Relaxed surfaces of RbZr6O12 (R-3)

Miller indices refer to the conventional cell with roughly a = 11.2 Å, c = 7.4 Å. A slab's termination, or an adsorbate's site, needn't be the most stable one. Unless it was free, the lattice is the bulk crystal's, which may come from another functional.

A (10-11) slab (48 O, 4 Rb and 24 Zr atoms), relaxed in r2SCAN with the first 26 atoms held:
76
Lattice="7.0267 0 0 -2.7878 13.3989 0 0 0 27.9848" pbc="T T F"
O 0.53 2.668 12.34
O 2.65 9.368 12.34
O 5.492 0.283 12.366
O 0.584 6.982 12.366
Zr 0.666 4.73 12.472
Zr 2.786 11.429 12.472
Zr 0.472 0.615 12.753
Zr 2.591 7.314 12.753
O 2.574 5.182 13.15
O -2.333 11.881 13.15
O 2.594 0.846 13.482
O 4.714 7.546 13.482
Rb 4.907 2.893 13.992
Rb 0 9.593 13.992
O 0.193 4.941 14.503
O 2.313 11.64 14.503
O 0.214 0.605 14.835
O 2.333 7.304 14.835
Zr 2.316 5.172 15.232
Zr 4.436 11.872 15.232
Zr 2.122 1.057 15.513
Zr 4.241 7.757 15.513
O 2.258 3.119 15.645
O 4.323 5.504 15.618
O 4.377 9.818 15.645
O -0.584 12.204 15.618
Rb -2.257 12.743 8.401
O 2.361 2.181 8.532
O 4.542 9.034 8.52
O -0.27 10.92 8.527
O 4.609 4.206 8.639
Zr -0.594 8.989 9.145
Zr 4.268 2.282 9.154
O 6.424 2.541 9.47
O 1.518 9.306 9.501
Zr 1.32 11.498 9.53
O 4.23 0.18 9.601
Zr -0.851 4.841 9.603
O -0.672 6.875 9.561
Zr 3.433 9.139 10.14
Zr 1.299 2.461 10.171
O 1.086 4.495 10.392
O 3.309 11.175 10.4
O 1.474 0.494 10.95
O 3.483 2.415 10.968
O 3.638 7.219 10.98
O -1.38 9.112 10.967
O 5.754 5.055 11.569
O 0.899 11.759 11.557
Zr 3.532 0.422 11.689
Zr -1.381 7.166 11.687
Zr -0.738 5.32 16.298
Zr 1.376 12.065 16.296
O 4.008 0.728 16.428
O -0.847 7.432 16.416
O 6.288 3.375 17.018
O 1.27 5.268 17.005
O 1.424 10.071 17.017
O 3.433 11.993 17.035
O 1.598 1.311 17.585
O 3.822 7.991 17.593
Zr 1.474 3.347 17.844
Zr 3.608 10.026 17.814
O 5.579 5.611 18.423
Zr -1.268 7.645 18.382
O 0.677 12.307 18.383
Zr 3.587 0.988 18.455
O 3.389 3.18 18.484
O -1.517 9.946 18.515
Zr 5.501 3.497 18.84
Zr 0.64 10.204 18.831
O 0.298 8.281 19.346
O 5.177 1.567 19.458
O 0.365 3.453 19.465
O 2.547 10.306 19.453
Rb -2.65 13.142 19.584

A (02-21) slab (36 O, 3 Rb and 18 Zr atoms), relaxed in r2SCAN with the first 21 atoms held:
57
Lattice="8.3045 0 0 -0.5655 8.2852 0 0 0 27.9142" pbc="T T F"
Zr 3.988 8.247 11.696
O 1.493 3.602 12.123
O 0.471 6.592 12.084
Zr 7.125 7.841 12.422
O 2.97 0.774 12.755
Zr -0.217 4.763 12.781
O 3.523 6.501 12.896
Rb 4.718 3.35 13.086
O 5.912 0.199 13.276
Zr 1.348 1.938 13.392
O 6.465 5.927 13.417
Zr 1.745 7.144 13.75
O 7.943 3.098 14.049
O 0.66 0.108 14.088
Zr 4.882 6.739 14.476
O 0.851 5.497 14.628
O 2.266 2.897 14.98
O 3.017 7.682 15.326
O 4.433 5.082 15.678
Zr 0.401 3.84 15.83
O 5.645 7.481 16.257
O 4.707 8.277 7.822
O 4.59 3.05 8.151
O 6.506 5.489 8.554
Zr 4.08 1.203 8.856
Zr 3.035 4.261 8.858
O 7.493 2.417 8.971
Zr 4.999 6.727 8.987
O 2.191 1.987 9.066
Rb 0.44 7.168 9.076
Zr 6.119 3.754 9.42
O 1.212 4.544 9.465
O 3.208 7.669 9.935
O 4.353 4.883 10.116
Zr 0.652 2.748 10.225
O 4.907 1.737 10.597
O 5.83 7.441 10.84
O 7.18 3.928 11.196
O 0.283 1.197 11.645
O 5.123 2.113 16.241
Zr 3.568 3.415 16.545
O 8.158 2.049 16.768
O 7.161 4.562 16.946
Zr 4.425 0.177 17.054
O 2.934 1.471 17.547
O 1.743 3.86 17.477
Zr 5.555 5.899 17.632
Zr 6.405 2.7 17.796
O 3.794 6.775 18.094
O 4.829 3.987 18.169
Zr 1.132 1.896 18.344
O 5.711 0.932 18.614
O 6.626 6.685 19.121
Rb 1.29 6.029 19.262
O 7.713 2.469 19.382
O 1 0.369 19.629
Zr 7.314 0.275 19.743

A (31-42) slab (60 O, 5 Rb and 30 Zr atoms), relaxed in r2SCAN with the first 19 atoms held:
95
Lattice="7.0267 0 0 -1.4511 18.2351 0 0 0 25.2601" pbc="T T F"
O 2.203 0.444 12.431
O 3.263 10.456 12.39
Zr 2.79 12.498 12.401
O 2.258 14.6 12.444
O 2.147 7.894 12.459
Zr 1.14 9.707 12.541
O -0.996 16.19 12.484
Zr 4.179 1.113 12.634
Rb 0.668 4.865 12.63
O 5.045 6.532 12.586
Zr 4.184 8.618 12.626
Zr 0.197 0.024 12.719
O 3.318 3.198 12.674
O 6.217 1.836 12.801
O 6.16 9.286 12.829
O 0.882 11.775 12.777
O 4.654 13.366 12.817
Zr 4.122 15.468 12.859
O 3.65 17.509 12.87
O -0.19 9 7.413
O 6.58 2.6 7.653
Zr -0.014 7.008 7.677
O 3.07 10.643 7.99
Zr 5.516 4.197 8.091
Rb 5.496 0.153 8.156
O 1.981 1.077 8.222
Zr 1.48 3.103 8.212
O 0.559 4.953 8.154
O 4.91 12.925 8.191
O 3.528 3.619 8.356
O 5.279 6.362 8.366
O 1.852 7.741 8.448
Zr 1.31 9.829 8.421
O 0.766 11.878 8.351
Zr 2.954 12.597 8.404
Zr -0.28 13.712 8.439
O 1.861 14.362 8.355
O -1.034 15.603 8.365
Rb 5.299 10.404 9.646
Zr 2.138 0.61 10.096
O 1.126 16.796 10.119
O 1.633 2.808 10.188
O 5.404 4.291 10.194
O 0.002 14.219 10.349
Zr -1.005 16.072 10.278
Zr 2.035 7.334 10.416
O 1.176 9.494 10.434
O 2.855 12.835 10.375
Zr 2.058 15 10.38
Zr 5.249 6.379 10.477
O 4.009 1.466 10.602
O 3.058 5.582 10.637
O 0.176 6.667 10.64
O 4.11 8.117 10.606
O -1.235 18.156 10.573
Zr 3.517 3.595 10.662
O 4.01 15.632 10.654
O 1.161 3.064 14.62
O 5.306 4.148 14.623
Zr 4.847 6.136 14.598
O 2.903 12.333 14.607
O 4.254 1.614 14.654
O 4.355 8.265 14.658
O 1.121 9.81 14.687
O 0.161 0.237 14.826
Zr 6.328 2.397 14.844
Zr 3.115 3.352 14.783
Zr 4.855 12.966 14.88
O -0.116 13.747 14.911
O 4.057 15.131 14.885
Zr 0.891 11.894 14.982
O 2.959 5.44 15.066
O -0.296 6.923 15.072
O 5.786 11.17 15.141
Zr 6.226 9.12 15.164
Rb 1.613 17.562 15.614
O 6.511 1.989 16.812
Zr 0.166 14.254 16.821
Zr -1.424 18.137 16.839
O 3.085 3.368 16.894
O 4.835 6.112 16.904
O 0.92 12.363 16.895
O 5.051 13.603 16.905
Zr 3.958 15.368 16.856
O -0.881 16.088 16.909
Zr -0.143 6.627 17.048
O -0.644 8.653 17.038
O 0.778 4.778 17.106
Rb 2.867 9.577 17.104
O 2.003 15.041 17.069
Zr 2.848 5.533 17.169
O 3.843 17.323 17.27
Zr 1.351 2.723 17.583
O 1.784 7.131 17.607
O 1.527 0.731 17.847

A (40-41) slab (60 O, 5 Rb and 30 Zr atoms), relaxed in r2SCAN with the first 33 atoms held:
95
Lattice="11.3373 0 0 5.6687 10.7325 0 0 0 27.9487" pbc="T T F"
Zr 8.257 2.667 11.875
O 6.74 4.105 12.023
Zr 4.925 5.081 12.22
O 14.413 6.374 12.219
O 2.017 1.479 12.64
Zr 9.001 10.577 12.625
O 10.808 9.565 12.756
O 6.198 6.718 12.855
O 9.32 4.072 12.971
Zr 8.005 5.706 12.986
Zr 6.412 0.469 13.391
O 13.93 9.909 13.392
O 4.597 1.446 13.588
Zr 3.08 2.883 13.736
O 12.825 4.351 13.845
O 7.673 2.043 13.963
O 9.333 6.94 13.986
Rb 5.669 9.857 13.974
O 4.181 4.631 14.104
Zr 13.926 6.099 14.212
O 12.409 7.536 14.361
Zr 10.594 8.513 14.558
O 8.744 9.805 14.557
Zr 9.001 3.276 14.963
O 7.686 4.91 14.978
O 10.808 2.264 15.093
O 11.867 10.149 15.193
O 14.989 7.503 15.309
Zr 13.674 9.138 15.323
O 2.593 2.608 15.73
Zr 12.081 3.901 15.729
O 10.266 4.878 15.926
Zr 8.749 6.315 16.074
O 10.863 2.941 8.114
Rb 5.083 4.545 8.07
O 7.781 5.503 8.115
Zr 9.061 3.975 8.194
O 10.385 5.534 8.716
O 2.623 3.238 8.804
Zr 12.28 4.344 8.839
O 9.517 8.742 8.86
Zr 8.804 6.895 9.12
O 13.369 5.996 9.25
O 7.023 8.181 9.217
O 9.468 0.068 9.426
O 1.147 0.798 9.575
Zr 8.124 9.925 9.629
Zr 10.581 1.589 9.775
O 8.745 2.95 9.861
O 5.059 6.186 10.395
Zr 14.457 7.164 10.408
O 3.628 0.578 10.626
Zr 2.451 2.299 10.574
O 11.98 3.411 10.55
O 13.269 8.687 10.597
O 8.348 6.553 11.064
Zr 6.292 7.762 11.059
O 15.903 8.753 11.231
Zr 14.362 10.215 11.231
O 7.158 0.926 11.528
O 7.633 9.362 11.576
O 9.87 1.323 11.702
O 3.66 3.523 11.699
Rb 11.317 5.99 11.87
Rb 5.689 2.992 16.078
O 13.346 5.46 16.25
O 7.136 7.659 16.247
O 9.848 8.057 16.42
O 15.041 10.352 16.373
O 1.103 0.229 16.718
Zr 8.313 9.499 16.718
Zr 10.714 1.22 16.889
O 8.658 2.429 16.884
O 13.378 8.404 17.322
O 3.737 0.295 17.352
O 5.026 5.571 17.398
Zr 14.555 6.683 17.374
Zr 2.549 1.818 17.54
O 11.946 2.796 17.553
O 8.261 6.032 18.088
Zr 6.425 7.393 18.174
Zr 14.551 9.789 18.319
O 4.522 8.184 18.374
O 7.538 8.914 18.523
O 9.983 0.801 18.732
O 3.637 2.986 18.699
Zr 8.202 2.087 18.829
O 7.489 0.24 19.088
Zr 4.726 4.639 19.109
O 3.045 5.744 19.145
O 6.621 3.448 19.233
O 9.225 3.48 19.833
Zr 7.945 5.007 19.754
O 6.143 6.041 19.834
Rb 11.923 4.437 19.878

A (11-20) slab (24 O, 2 Rb and 12 Zr atoms), relaxed in r2SCAN with the first 12 atoms held:
38
Lattice="7.0267 0 0 2.7878 7.1411 0 0 0 26.7076" pbc="T T F"
O 7.482 5.208 11.602
O 4.377 1.278 12.018
Zr 5.573 4.876 12.345
O 3.709 3.938 12.559
Rb 0 0 13.089
O 6.105 3.203 13.619
Zr 4.241 2.265 13.833
O 5.437 5.863 14.16
O 2.333 1.933 14.576
O 4.714 0.659 15.093
O 8.336 4.875 15.106
Zr 6.298 4.205 15.425
O 4.021 6.589 8.001
Zr 2.323 5.755 8.403
O 7.52 2.239 8.606
O 7.341 5.528 8.906
O 3.468 1.257 9.427
O 2.618 4.127 9.41
Zr 1.44 0.725 9.523
Zr 7.424 3.66 9.923
O 9.269 7.069 9.977
Zr 7.206 6.92 10.519
O 5.5 3.572 10.584
Zr 3.538 2.884 10.757
O 1.523 2.316 11.039
O 5.152 6.482 11.054
O 4.346 3.548 15.611
Zr 2.613 0.206 15.669
O 0.621 0.006 16.25
Zr 2.397 3.497 16.241
Zr 8.417 6.43 16.591
O 6.385 5.872 16.728
O 7.253 3.045 16.786
O 2.515 1.636 17.262
O 2.317 4.912 17.561
Zr 7.496 1.399 17.831
O 5.715 0.637 18.095
Rb 3.873 1.733 19.798

A (21-31) slab (48 O, 4 Rb and 24 Zr atoms), relaxed in r2SCAN with the first 28 atoms held:
76
Lattice="7.0267 0 0 0.6684 12.1192 0 0 0 29.1676" pbc="T T F"
O 4.266 3.955 12.191
Zr 6.304 4.697 12.222
O 1.253 5.391 12.299
O 7.165 2.64 12.565
Rb 2.788 1.009 12.914
O 6.106 11.497 13.263
O 4.991 8.746 13.528
Zr 6.967 9.44 13.605
O 1.978 10.181 13.636
Zr 2.985 8.385 13.888
O 3.243 6.308 14.035
O 0.862 7.676 14.174
O 6.497 4.737 14.287
Zr 1.335 5.667 14.537
Zr 7.029 2.663 14.63
O 1.866 3.592 14.88
O 0.475 0.654 14.994
O 5.121 2.021 15.132
Zr 6.047 12.064 15.279
O 7.054 10.267 15.531
Zr 2.065 11.009 15.562
O 4.041 11.703 15.639
O 2.926 8.951 15.905
Rb 5.576 7.321 16.254
O 1.199 5.69 16.603
O 7.111 2.938 16.868
Zr 2.06 3.633 16.945
O 4.097 4.374 16.977
O 3.074 11.622 7.469
Zr 2.515 1.366 8.25
O 4.113 2.531 8.272
O 0.485 1.339 8.531
Zr 1.123 11.355 8.814
Zr 4.079 10.377 8.873
O 6.116 11.106 9.011
O 2.145 9.728 9.069
O 4.824 8.482 9.262
Rb 1.092 7.254 9.495
O 3.233 5.093 10.013
Zr 4.146 3.279 10.091
O 2.255 2.314 10.256
O 6.262 3.827 10.29
Zr 0.219 2.037 10.515
O 0.98 12.038 10.775
O 5.13 1.429 10.876
O 4.319 10.477 10.977
Zr 4.928 8.446 11.206
Zr 6.04 11.576 11.185
O 6.753 9.428 11.579
O 5.388 6.422 11.685
O 3.034 7.828 11.824
Zr 3.259 5.705 11.881
O 5.329 0.502 17.344
Zr 5.104 2.625 17.286
O 2.976 1.907 17.483
O 2.279 11.021 17.589
Zr 2.992 8.873 17.983
Zr 4.103 12.003 17.961
O 4.713 9.972 18.191
O 3.233 6.9 18.292
O 1.025 8.41 18.392
Zr 1.118 6.292 18.652
O 2.102 4.503 18.877
O 6.108 6.015 18.912
Zr 4.217 5.051 19.077
O 5.13 3.236 19.155
Rb 0.245 1.075 19.672
O 4.208 11.967 19.906
O 6.887 10.721 20.099
O 2.916 9.343 20.156
Zr 4.953 10.071 20.295
Zr 0.882 9.094 20.354
O 0.852 6.99 20.637
O 4.251 5.799 20.895
Zr 5.849 6.963 20.918
O 5.958 8.826 21.698

A (10-11) slab (24 O, 2 Rb and 12 Zr atoms), relaxed in r2SCAN with the first 15 atoms held:
38
Lattice="7.0267 0 0 -2.1194 6.6995 0 0 0 27.4743" pbc="T T F"
O 0.455 4.034 11.564
Zr 5.573 3.228 11.68
O 2.203 6.4 12.34
O 5.101 5.151 12.366
Zr 0.197 5.908 12.472
Zr 6.298 0.264 12.753
O 1.31 0.891 13.15
O 5.437 2.218 13.482
Rb 2.788 3.806 13.992
O 0.138 5.394 14.503
O 6.385 0.021 14.835
Zr 1.397 0.648 15.232
Zr 5.379 1.704 15.513
O 3.372 1.212 15.645
O 0.475 2.461 15.618
Rb 0.431 0.714 8.378
O 4.182 1.61 8.53
O 1.637 3.143 8.529
Zr 3.568 3.424 9.156
Zr 0.594 4.492 9.511
O 2.64 5.363 9.502
O 5.601 3.956 9.603
Zr 4.26 0.537 10.186
O 0.26 6.486 10.397
O 6.116 1.26 10.951
O 3.687 2.604 10.968
Zr 0.09 4.399 16.302
O 5.14 3.651 16.422
O 1.937 4.999 17.014
O -0.488 6.329 17.006
O 5.269 1.222 17.582
Zr 3.369 0.443 17.869
Zr 5.08 3.172 18.385
O 0.038 3.622 18.41
O 2.976 2.289 18.537
Zr 2.077 4.247 18.845
O 4.019 4.517 19.306
O 1.46 6.027 19.466

A (11-20) slab (48 O, 4 Rb and 24 Zr atoms), relaxed in r2SCAN with the first 26 atoms held:
76
Lattice="7.666 0 0 2.5553 13.0912 0 0 0 27.2373" pbc="T T F"
O 2.782 0.879 11.614
O 5.204 2.72 11.602
O 7.893 7.424 11.614
O 2.649 9.266 11.602
O 7.573 4.743 12.131
O 5.017 11.289 12.131
O 2.782 6.206 12.547
O 7.893 12.751 12.547
Zr 6.569 6.4 12.875
Zr 4.014 12.945 12.875
O 7.573 1.25 13.089
O 5.017 7.795 13.089
Rb 2.555 3.273 13.619
Rb 7.666 9.818 13.619
O 5.204 5.296 14.148
O 2.649 11.842 14.148
Zr 6.208 0.146 14.362
Zr 3.652 6.691 14.362
O 2.328 0.34 14.69
O 7.439 6.885 14.69
O 5.204 1.802 15.106
O 2.649 8.348 15.106
O 7.573 3.826 15.636
O 2.328 5.667 15.623
O 5.017 10.371 15.636
O 7.439 12.213 15.623
Rb 4.307 12.723 7.055
O 2.392 1.822 8.623
O 7.583 8.44 8.551
Zr 1.038 3.217 8.909
Zr 6.173 9.717 8.882
O 4.779 3.62 9.149
O 2.253 10.213 9.142
O 5.212 11.561 9.45
O 7.782 4.999 9.455
O 7.297 2.354 9.929
O 4.738 8.905 9.947
O 4.959 0.528 9.969
O 2.409 7.073 9.978
Zr 3.702 2.22 10.114
Zr 8.825 8.775 10.062
O 2.29 3.815 10.476
Zr 6.068 4.243 10.451
O 7.407 10.368 10.464
Zr 3.53 10.771 10.494
Zr 1.387 5.634 11.04
Zr 6.507 12.157 11.025
O 5.316 6.015 11.114
O 2.767 12.571 11.106
Zr 6.507 1.042 11.299
Zr 3.956 7.592 11.291
Zr 6.265 5.499 15.947
Zr 3.715 12.05 15.939
O 7.454 0.52 16.132
O 4.906 7.077 16.123
Zr 3.714 0.934 16.213
Zr 8.834 7.457 16.197
Zr 6.691 2.32 16.744
O 2.815 2.723 16.773
Zr 4.153 8.848 16.786
O 7.931 9.276 16.761
Zr 6.52 10.872 17.123
Zr 1.396 4.316 17.175
O 5.483 4.186 17.291
O 7.812 6.019 17.26
O 2.925 10.738 17.308
O 5.262 12.564 17.268
O 5.009 1.53 17.788
O 2.439 8.092 17.782
O 7.968 2.878 18.096
O 5.442 9.471 18.089
Zr 9.184 9.874 18.328
Zr 4.048 3.375 18.355
O 7.829 11.269 18.614
O 2.639 4.651 18.687
Rb 5.915 0.368 20.182
